Relaxed point defects in ThHf2O6 (P-31m)

Each is one defect in a periodic cell, named by the atoms that it adds and removes. Nearby atoms may have rearranged, and its site needn't be the most stable one. Unless it was free, the lattice is the bulk crystal's, which may come from another functional.

Hf in place of one O atom (Hf17O47Th8, charge +1, atomic moments summing to 0.7 μB), loosely relaxed in r2SCAN:
72
Lattice="0 0 -9.8992 -5.4429 -9.4273 0 -10.8858 0 0" pbc="T T T"
Th -8.159 -4.753 -9.891
Th -2.702 -4.573 -9.89
Th -5.29 -0.123 -9.864
Hf -13.678 -8.028 -9.793
O -11.914 -7.694 -8.572
O -9.108 -3.008 -8.587
O -6.313 -1.747 -8.556
O -6.432 -7.785 -8.545
O -14.468 -6.419 -8.52
O -9.11 -6.398 -8.526
O -6.221 -4.761 -8.533
O -11.668 -4.7 -8.537
O -3.68 -3.037 -8.501
O -1.02 -1.762 -8.528
O -3.433 -0.041 -8.517
Hf -10.891 -6.293 -7.456
Hf -5.422 -6.343 -7.47
Hf -8.107 -1.551 -7.533
Hf -8.165 -7.853 -7.389
Hf -10.829 -3.151 -7.425
Hf -5.446 -3.208 -7.388
Hf -2.714 -1.605 -7.344
Hf -13.584 -7.85 -7.05
O -9.955 -7.807 -6.359
O -10.023 -4.712 -6.351
O -9.883 -1.587 -6.439
O -4.54 -7.8 -6.253
O -7.173 -6.395 -6.322
O -4.609 -4.786 -6.345
O -12.567 -3.026 -6.266
O -7.204 -3.043 -6.344
O -4.463 -1.743 -6.269
O -7.332 -0.083 -6.253
O -1.943 -0.01 -6.283
O -12.552 -6.292 -6.229
Th -8.147 -4.714 -4.957
Th -2.717 -4.662 -4.938
Th -10.925 -0.073 -4.947
Th -5.409 -0.06 -4.936
O -11.818 -7.754 -3.639
O -9.166 -6.361 -3.569
O -3.712 -6.37 -3.639
O -6.245 -4.76 -3.559
O -9.129 -3.05 -3.568
O -3.731 -3.048 -3.593
O -11.872 -1.717 -3.593
O -8.969 -0.061 -3.631
O -3.507 -0.007 -3.622
O -6.393 -7.818 -3.538
O -11.742 -4.732 -3.505
O -6.408 -1.678 -3.533
Hf -13.61 -7.873 -2.699
Hf -8.198 -7.835 -2.512
Hf -5.438 -6.326 -2.451
Hf -10.874 -3.161 -2.463
Hf -5.475 -3.191 -2.458
Hf -2.75 -1.593 -2.534
Hf -10.914 -6.305 -2.427
Hf -8.173 -1.584 -2.441
O -12.796 -9.393 -1.359
O -9.949 -7.791 -1.371
O -7.207 -6.412 -1.371
O -4.635 -4.751 -1.357
O -7.223 -3.077 -1.357
O -4.456 -1.755 -1.351
O -9.953 -1.65 -1.379
O -2.09 -0.01 -1.375
O -15.321 -7.804 -1.335
O -12.712 -6.485 -1.303
O -10.109 -4.731 -1.344
O -1.74 -2.971 -1.344
Th -0.287 -0.124 -0.025

Hf in place of one O atom (Hf17O47Th8, charge +5, atomic moments summing to 0.5 μB), loosely relaxed in r2SCAN:
72
Lattice="0 0 -9.8992 -5.4429 -9.4273 0 -10.8858 0 0" pbc="T T T"
Th -8.137 -4.765 -9.884
Th -13.575 -4.721 -9.883
O -7.043 -1.23 -8.985
O -12.432 -8.044 -8.912
O -3.133 -0.023 -8.597
O -6.426 -7.746 -8.481
O -9.145 -6.486 -8.537
O -11.67 -4.755 -8.496
O -6.226 -4.697 -8.491
O -3.674 -3.009 -8.515
O -11.858 -1.726 -8.48
O -3.677 -6.323 -8.43
O -9.094 -3.151 -8.449
Hf -5.451 -6.318 -7.417
Hf -10.781 -6.197 -7.372
Hf -5.315 -3.285 -7.353
Hf -10.861 -3.154 -7.42
Hf -8.153 -7.857 -7.279
Hf -8.144 -1.678 -7.318
Hf -2.695 -1.605 -7.284
Hf -13.593 -7.737 -7.227
O -10.032 -7.904 -6.46
O -4.567 -1.575 -6.449
O -7.418 -0.007 -6.361
O -4.5 -7.778 -6.307
O -12.545 -6.391 -6.287
O -10.048 -4.758 -6.277
O -4.618 -4.718 -6.253
O -7.094 -3.004 -6.331
O -9.917 -1.665 -6.346
O -7.209 -6.372 -6.25
O -12.611 -3.057 -6.235
O -1.93 -0.014 -6.214
Th -5.509 -0.03 -4.958
Th -13.527 -4.718 -4.875
Th -8.08 -4.67 -4.881
Th -10.842 -0.031 -4.915
O -11.777 -7.568 -3.726
O -6.369 -1.849 -3.671
O -8.797 -0.001 -3.689
O -3.573 -0.004 -3.677
O -3.755 -6.413 -3.621
O -9.106 -6.277 -3.599
O -3.694 -3.131 -3.588
O -9.203 -2.968 -3.572
O -6.246 -4.918 -3.461
O -11.678 -4.495 -3.46
O -6.337 -7.927 -3.41
O -0.916 -1.51 -3.391
Hf -13.503 -7.765 -2.747
Hf -8.227 -7.816 -2.623
Hf -8.08 -1.635 -2.641
Hf -2.809 -1.612 -2.596
Hf -10.879 -6.144 -2.455
Hf -5.464 -3.291 -2.434
Hf -5.406 -6.416 -2.317
Hf -10.873 -3.029 -2.317
O -12.521 -9.382 -1.581
O -12.663 -6.309 -1.48
O -9.958 -7.657 -1.415
O -7.239 -3.131 -1.438
O -4.533 -1.763 -1.392
O -7.938 -9.422 -1.309
O -7.151 -6.614 -1.263
O -4.63 -4.807 -1.295
O -10.078 -4.622 -1.297
O -15.028 -7.958 -1.176
O -1.717 -2.81 -1.238
O -9.594 -1.325 -1.107
Th -10.397 -9.414 -0.098
Hf -13.746 -9.291 -0.054
Th -0.757 -0.038 -0.005

Hf in place of one O atom (Hf17O47Th8, charge +7, atomic moments summing to 0.9 μB), loosely relaxed in r2SCAN:
72
Lattice="0 0 -9.8992 -5.4429 -9.4273 0 -10.8858 0 0" pbc="T T T"
Th -8.118 -4.753 -9.891
Th -13.558 -4.709 -9.896
O -12.538 -8.273 -8.888
O -7.253 -1.087 -8.924
O -3.118 -0.028 -8.642
O -6.391 -7.811 -8.504
O -14.475 -6.446 -8.468
O -9.103 -6.445 -8.52
O -11.626 -4.744 -8.48
O -6.17 -4.728 -8.492
O -3.64 -3.047 -8.504
O -11.839 -1.687 -8.487
O -9.021 -3.083 -8.422
Hf -5.411 -6.379 -7.468
Hf -10.85 -3.11 -7.448
Hf -8.134 -7.862 -7.294
Hf -10.699 -6.122 -7.311
Hf -5.25 -3.363 -7.314
Hf -2.695 -1.605 -7.288
Hf -13.525 -7.704 -7.121
Hf -8.102 -1.745 -7.138
O -10.013 -7.885 -6.48
O -4.569 -1.596 -6.476
O -15.343 -7.863 -6.362
O -9.906 -1.604 -6.359
O -7.137 -6.425 -6.268
O -12.487 -6.337 -6.258
O -4.537 -4.818 -6.276
O -9.991 -4.67 -6.255
O -7.027 -3.092 -6.269
O -7.374 -0.015 -6.349
O -12.568 -3.017 -6.24
O -1.967 -0.018 -6.214
Th -5.446 -0.026 -4.967
Th -13.503 -4.671 -4.858
Th -8.046 -4.733 -4.854
Th -0.015 -0.013 -4.895
O -14.275 -9.426 -3.71
O -8.987 -9.424 -3.698
O -11.774 -7.565 -3.741
O -6.363 -1.831 -3.681
O -3.769 -6.386 -3.639
O -9.154 -6.286 -3.606
O -3.729 -3.112 -3.601
O -9.212 -2.993 -3.574
O -6.363 -7.9 -3.412
O -6.265 -4.907 -3.424
O -11.716 -4.477 -3.402
O -0.924 -1.496 -3.367
Hf -13.51 -7.75 -2.822
Hf -8.079 -1.641 -2.71
Hf -8.244 -7.788 -2.644
Hf -2.823 -1.622 -2.625
Hf -10.905 -6.127 -2.434
Hf -5.476 -3.288 -2.414
Hf -5.412 -6.41 -2.301
Hf -10.869 -3.012 -2.289
O -12.595 -9.372 -1.592
O -12.683 -6.363 -1.454
O -9.975 -7.633 -1.405
O -7.244 -3.067 -1.409
O -4.546 -1.763 -1.387
O -8.074 -9.412 -1.324
O -4.628 -4.799 -1.284
O -10.087 -4.616 -1.275
O -15.094 -7.94 -1.222
O -7.168 -6.63 -1.249
O -1.722 -2.749 -1.207
O -9.639 -1.327 -1.108
Th -10.387 -9.398 -0.162
Hf -13.906 -9.28 -0.229
Th -0.904 -0.06 -0.071

Hf in place of one O atom (Hf17O47Th8, charge -1, atomic moments summing to 0.7 μB), loosely relaxed in r2SCAN:
72
Lattice="0 0 -9.8992 -5.4429 -9.4273 0 -10.8858 0 0" pbc="T T T"
Hf -13.692 -9.424 -9.855
Th -8.172 -4.824 -9.89
Th -2.731 -4.603 -9.889
Th -5.986 -9.425 -9.815
O -11.967 -7.931 -8.685
O -6.523 -1.489 -8.687
O -6.256 -4.619 -8.551
O -8.608 -9.425 -8.523
O -6.448 -7.618 -8.461
O -9.147 -6.521 -8.529
O -3.683 -6.193 -8.462
O -11.701 -4.808 -8.548
O -9.128 -3.233 -8.465
O -3.706 -2.899 -8.533
O -11.89 -1.805 -8.461
Hf -13.726 -7.863 -7.454
Hf -10.954 -6.446 -7.503
Hf -5.512 -2.98 -7.504
Hf -8.286 -1.556 -7.466
Hf -5.438 -6.134 -7.392
Hf -10.882 -3.292 -7.393
Hf -2.688 -1.599 -7.25
Hf -8.129 -7.826 -7.249
O -9.988 -7.898 -6.359
O -4.546 -1.531 -6.358
O -4.53 -7.64 -6.283
O -12.612 -6.446 -6.332
O -7.223 -6.279 -6.258
O -10.107 -4.874 -6.332
O -4.67 -4.55 -6.33
O -12.669 -3.148 -6.26
O -7.179 -2.985 -6.344
O -9.97 -1.792 -6.281
O -7.566 0 -6.25
O -1.818 0 -6.222
Th -13.595 -4.859 -4.936
Th -8.149 -4.565 -4.937
Th -10.697 -0.003 -4.929
Th -5.667 0 -4.909
O -11.823 -7.54 -3.67
O -6.382 -1.89 -3.675
O -3.648 -0.001 -3.655
O -14.239 -9.425 -3.555
O -9.108 -6.262 -3.624
O -3.668 -3.166 -3.625
O -6.362 -7.907 -3.509
O -14.581 -6.471 -3.543
O -6.243 -4.917 -3.53
O -11.683 -4.51 -3.533
O -9.142 -2.953 -3.547
O -0.921 -1.519 -3.507
Hf -8.232 -7.817 -2.629
Hf -2.792 -1.612 -2.628
Hf -10.901 -6.115 -2.522
Hf -5.462 -3.313 -2.519
Hf -13.489 -7.864 -2.4
Hf -5.37 -6.477 -2.352
Hf -10.814 -2.95 -2.352
Hf -8.048 -1.562 -2.406
O -6.761 -0.005 -1.674
O -9.903 -7.583 -1.418
O -12.631 -6.244 -1.388
O -7.191 -3.18 -1.386
O -4.46 -1.846 -1.418
O -2.359 -0.002 -1.359
O -7.188 -6.546 -1.336
O -4.626 -4.833 -1.342
O -10.069 -4.594 -1.342
O -1.746 -2.889 -1.338
O -15.273 -7.96 -1.178
O -9.828 -1.468 -1.184
Th -4.989 0 -0.123

Hf in place of one O atom (Hf17O47Th8, charge -3, atomic moments summing to 0.7 μB), loosely relaxed in r2SCAN:
72
Lattice="0 0 -9.8992 -5.4429 -9.4273 0 -10.8858 0 0" pbc="T T T"
Th -8.182 -4.813 -9.875
Th -2.742 -4.616 -9.875
Th -5.974 -9.423 -9.779
O -11.967 -7.922 -8.703
O -6.511 -1.498 -8.702
O -8.594 -9.425 -8.524
O -9.168 -6.54 -8.538
O -3.694 -6.167 -8.474
O -11.715 -4.837 -8.549
O -6.269 -4.589 -8.548
O -9.14 -3.259 -8.479
O -3.723 -2.881 -8.539
O -6.438 -7.588 -8.449
O -11.873 -1.83 -8.445
Hf -13.791 -7.957 -7.466
Hf -11.003 -6.49 -7.507
Hf -5.557 -2.938 -7.506
Hf -8.346 -1.47 -7.473
Hf -5.418 -6.098 -7.377
Hf -10.862 -3.33 -7.382
Hf -8.125 -7.81 -7.256
Hf -2.682 -1.613 -7.257
O -9.971 -7.899 -6.357
O -4.525 -1.53 -6.354
O -12.633 -6.463 -6.327
O -7.241 -6.251 -6.271
O -10.115 -4.922 -6.331
O -4.668 -4.507 -6.329
O -12.684 -3.173 -6.272
O -7.191 -2.972 -6.332
O -7.395 -0.004 -6.265
O -7.247 -9.425 -6.242
O -4.518 -7.491 -6.192
O -9.949 -1.951 -6.188
Th -13.61 -4.894 -4.959
Th -8.177 -4.53 -4.961
Th -10.636 -0.007 -5.033
Th -5.649 0.001 -4.898
O -3.616 -0.002 -3.661
O -14.224 -9.425 -3.576
O -11.813 -7.549 -3.648
O -9.104 -6.262 -3.627
O -6.248 -4.897 -3.552
O -3.663 -3.168 -3.624
O -6.369 -1.873 -3.647
O -6.362 -7.895 -3.537
O -14.57 -6.447 -3.518
O -11.688 -4.526 -3.55
O -9.13 -2.976 -3.517
O -0.919 -1.533 -3.534
Hf -8.214 -7.817 -2.631
Hf -2.774 -1.614 -2.63
Hf -10.903 -6.113 -2.521
Hf -5.465 -3.315 -2.521
Hf -13.495 -7.876 -2.369
Hf -5.375 -6.487 -2.369
Hf -10.817 -2.939 -2.363
Hf -8.052 -1.549 -2.369
O -6.732 -0.001 -1.628
O -9.897 -7.591 -1.421
O -12.629 -6.218 -1.39
O -7.187 -3.207 -1.385
O -4.453 -1.838 -1.42
O -2.337 -0.001 -1.367
O -7.196 -6.527 -1.343
O -4.633 -4.833 -1.342
O -10.078 -4.595 -1.337
O -1.755 -2.905 -1.341
O -15.307 -7.952 -1.194
O -9.865 -1.469 -1.197
Th -5.003 -0.001 -0.097
Hf -13.757 -9.424 -0.012

Hf in place of one O atom (Hf17O47Th8, charge -5, atomic moments summing to 2.2 μB), loosely relaxed in r2SCAN:
72
Lattice="0 0 -9.8992 -5.4429 -9.4273 0 -10.8858 0 0" pbc="T T T"
Th -10.815 -0.032 -9.89
Hf -13.258 -9.294 -9.564
O -6.261 -4.58 -8.593
O -3.689 -2.904 -8.583
O -6.433 -1.424 -8.617
O -8.641 -9.425 -8.496
O -11.903 -7.92 -8.489
O -6.365 -7.638 -8.47
O -9.138 -6.524 -8.543
O -11.693 -4.858 -8.544
O -11.815 -1.8 -8.488
O -3.637 -6.191 -8.41
O -9.106 -3.267 -8.441
Hf -5.545 -2.926 -7.521
Hf -10.951 -6.485 -7.425
Hf -5.43 -6.108 -7.441
Hf -10.863 -3.309 -7.426
Hf -8.315 -1.458 -7.362
Hf -8.07 -7.823 -7.313
Hf -2.639 -1.617 -7.335
Hf -13.743 -7.893 -7.185
O -4.69 -4.506 -6.367
O -4.468 -1.573 -6.362
O -9.887 -7.871 -6.313
O -7.228 -6.242 -6.321
O -10.091 -4.876 -6.324
O -12.679 -3.177 -6.318
O -7.157 -2.999 -6.307
O -1.812 -0.01 -6.263
O -12.563 -6.388 -6.191
O -9.988 -1.944 -6.184
O -4.571 -7.421 -6.119
O -7.349 -0.024 -6.116
Th -2.84 -4.814 -4.978
Th -8.21 -4.562 -4.992
Th -10.693 -0.004 -5.039
Th -5.549 -0.043 -4.856
O -6.41 -7.772 -3.651
O -9.173 -6.356 -3.678
O -11.752 -4.733 -3.671
O -6.264 -4.705 -3.653
O -3.759 -3.038 -3.674
O -0.985 -1.661 -3.67
O -9.011 -9.426 -3.62
O -6.493 -1.755 -3.582
O -11.906 -7.763 -3.535
O -14.546 -6.396 -3.514
O -9.133 -3.031 -3.545
O -8.986 -0.024 -3.493
Hf -8.158 -7.812 -2.606
Hf -10.964 -6.282 -2.56
Hf -5.426 -6.279 -2.551
Hf -10.9 -3.162 -2.586
Hf -2.72 -1.603 -2.594
Hf -5.528 -3.146 -2.51
Hf -13.661 -7.967 -2.21
Hf -8.252 -1.501 -2.201
O -7.256 -6.352 -1.466
O -1.825 -3.089 -1.474
O -6.758 -0.129 -1.545
O -7.586 -9.425 -1.398
O -9.86 -7.611 -1.413
O -12.657 -6.266 -1.366
O -10.13 -4.712 -1.427
O -4.667 -4.721 -1.4
O -10.193 -1.768 -1.37
O -4.407 -1.806 -1.4
O -4.714 -7.679 -1.348
O -7.242 -3.163 -1.342
Th -10.332 -9.414 -0.101
Th -8.238 -4.793 -0.007
Th -2.753 -4.668 -0.002

One interstitial Hf atom (Hf33O96Th16, charge +4), loosely relaxed in r2SCAN:
145
Lattice="-8.1643 4.7137 -9.8992 8.1643 -4.7137 -9.8992 -13.6072 -4.7137 0" pbc="T T T"
O -11.623 -4.555 -18.482
O -9.283 -3.072 -18.485
O -6.428 -1.697 -18.461
Hf -8.15 -1.545 -17.383
Hf -5.448 -3.135 -17.287
Hf -2.754 -1.574 -17.274
Hf -10.875 -3.143 -16.876
O -7.274 -3.073 -16.288
O 0.95 -1.595 -16.305
O -7.392 -0.017 -16.274
O -1.732 -3.003 -16.184
O -4.516 -1.642 -16.203
O -1.924 0.003 -16.218
O -10.086 -4.772 -16.135
O -12.688 -3.015 -16.148
O -9.869 -1.629 -16.145
Th -2.698 -4.646 -14.875
Th -8.091 -4.72 -14.801
Th -0.045 -0.052 -14.821
Th -5.497 0.033 -14.849
O -9.114 -6.377 -13.49
O -11.677 -4.697 -13.507
O -14.601 -3.027 -13.544
O -9.097 -3.048 -13.482
O -3.685 -3.047 -13.48
O 1.743 -3.036 -13.499
O -6.391 -1.678 -13.477
O -0.984 -1.711 -13.514
O -11.8 -1.647 -13.513
O -8.932 0.018 -13.47
O -3.556 0.02 -13.496
O -6.215 -4.756 -13.417
O -0.863 -4.736 -13.394
O -17.302 -1.59 -13.411
O -6.402 1.699 -13.426
Hf -13.559 -1.593 -12.465
Hf -10.894 -6.262 -12.39
Hf -10.858 -3.139 -12.382
Hf -5.435 -3.136 -12.364
Hf 0.019 -3.133 -12.38
Hf 5.423 -3.133 -12.411
Hf -8.157 -1.568 -12.359
Hf -2.734 -1.54 -12.424
Hf -2.729 1.574 -12.411
Hf -5.449 -6.29 -12.313
Hf -8.188 1.57 -12.335
Hf -5.457 3.12 -12.317
O -10.075 -4.713 -11.282
O -12.637 -3.05 -11.312
O -7.186 -3.043 -11.258
O -1.728 -2.952 -11.26
O 3.67 -3.045 -11.298
O -15.297 -1.741 -11.289
O -9.92 -1.655 -11.267
O 0.955 -1.64 -11.29
O -12.886 -0.022 -11.257
O -7.355 0.009 -11.254
O -1.918 0.016 -11.316
O -4.315 -7.793 -11.205
O -1.865 -6.508 -11.217
O -7.179 -6.423 -11.241
O -4.604 -4.727 -11.245
O 0.763 -4.715 -11.237
O -4.438 -1.712 -11.24
O -18.308 0.15 -11.214
O -9.937 1.704 -11.238
O -4.466 1.703 -11.238
O -7.233 3.102 -11.246
Hf -2.706 -7.863 -9.9
Th -13.612 -4.675 -9.919
Th -8.179 -4.703 -9.901
Th 2.756 -4.7 -9.912
Th -2.737 -4.388 -9.904
Th -16.025 -0.174 -9.901
Th -10.92 -0.012 -9.884
Th -5.437 -0.035 -9.89
Th -8.453 4.566 -9.897
O -6.371 -7.789 -8.554
O -3.571 -6.505 -8.593
O -6.191 -4.71 -8.557
O -0.858 -4.712 -8.554
O 4.708 -4.726 -8.559
O -1 -1.671 -8.562
O -6.419 1.699 -8.563
O -9.119 -6.394 -8.542
O -11.689 -4.719 -8.533
O -9.118 -3.056 -8.517
O 1.759 -3.061 -8.546
O -14.587 -2.969 -8.542
O -3.731 -2.935 -8.542
O -11.839 -1.669 -8.487
O -6.411 -1.655 -8.5
O -17.275 -1.602 -8.54
O -14.305 -0.021 -8.51
O -8.986 -0.004 -8.509
O -3.52 0.041 -8.528
O -11.857 1.654 -8.483
O -9.191 2.974 -8.539
Hf -5.441 -6.275 -7.485
Hf -0.009 -3.119 -7.465
Hf -5.447 3.125 -7.464
Hf -10.874 -3.165 -7.418
Hf 5.443 -3.151 -7.435
Hf -16.329 -3.1 -7.433
Hf -5.46 -3.128 -7.387
Hf -8.186 -1.573 -7.409
Hf 2.724 -1.577 -7.442
Hf -2.729 -1.516 -7.401
Hf -8.162 1.553 -7.419
Hf -13.563 -1.6 -7.334
O -7.152 -6.378 -6.381
O -4.564 -4.737 -6.399
O -4.517 1.692 -6.364
O -10.072 -4.736 -6.318
O -12.637 -3.096 -6.286
O -7.198 -3.056 -6.308
O 3.701 -3.051 -6.323
O -1.753 -3 -6.326
O -15.357 -1.667 -6.284
O -9.934 -1.677 -6.293
O -4.478 -1.668 -6.286
O 0.962 -1.698 -6.331
O -12.843 0.02 -6.255
O -7.383 0.011 -6.301
O -1.947 0.045 -6.32
Th -8.122 -4.772 -4.996
Th -0.066 -0.067 -4.975
Th -2.695 -4.62 -4.924
Th -5.452 0.007 -4.949
O -11.685 -4.777 -3.655
O -9.074 -3.017 -3.665
O -11.897 -1.643 -3.651
O -6.233 -4.719 -3.615
O -3.733 -3.048 -3.58
O -0.999 -1.694 -3.576
O -3.515 0 -3.614
O -14.508 -3.104 -3.5
O -6.443 -1.645 -3.536
Hf -10.879 -3.148 -2.923
Hf -5.477 -3.161 -2.467
Hf -2.772 -1.59 -2.499
Hf -8.149 -1.556 -2.437
O -7.25 -3.09 -1.36
O -4.515 -1.684 -1.372
O -2.045 -0.014 -1.358
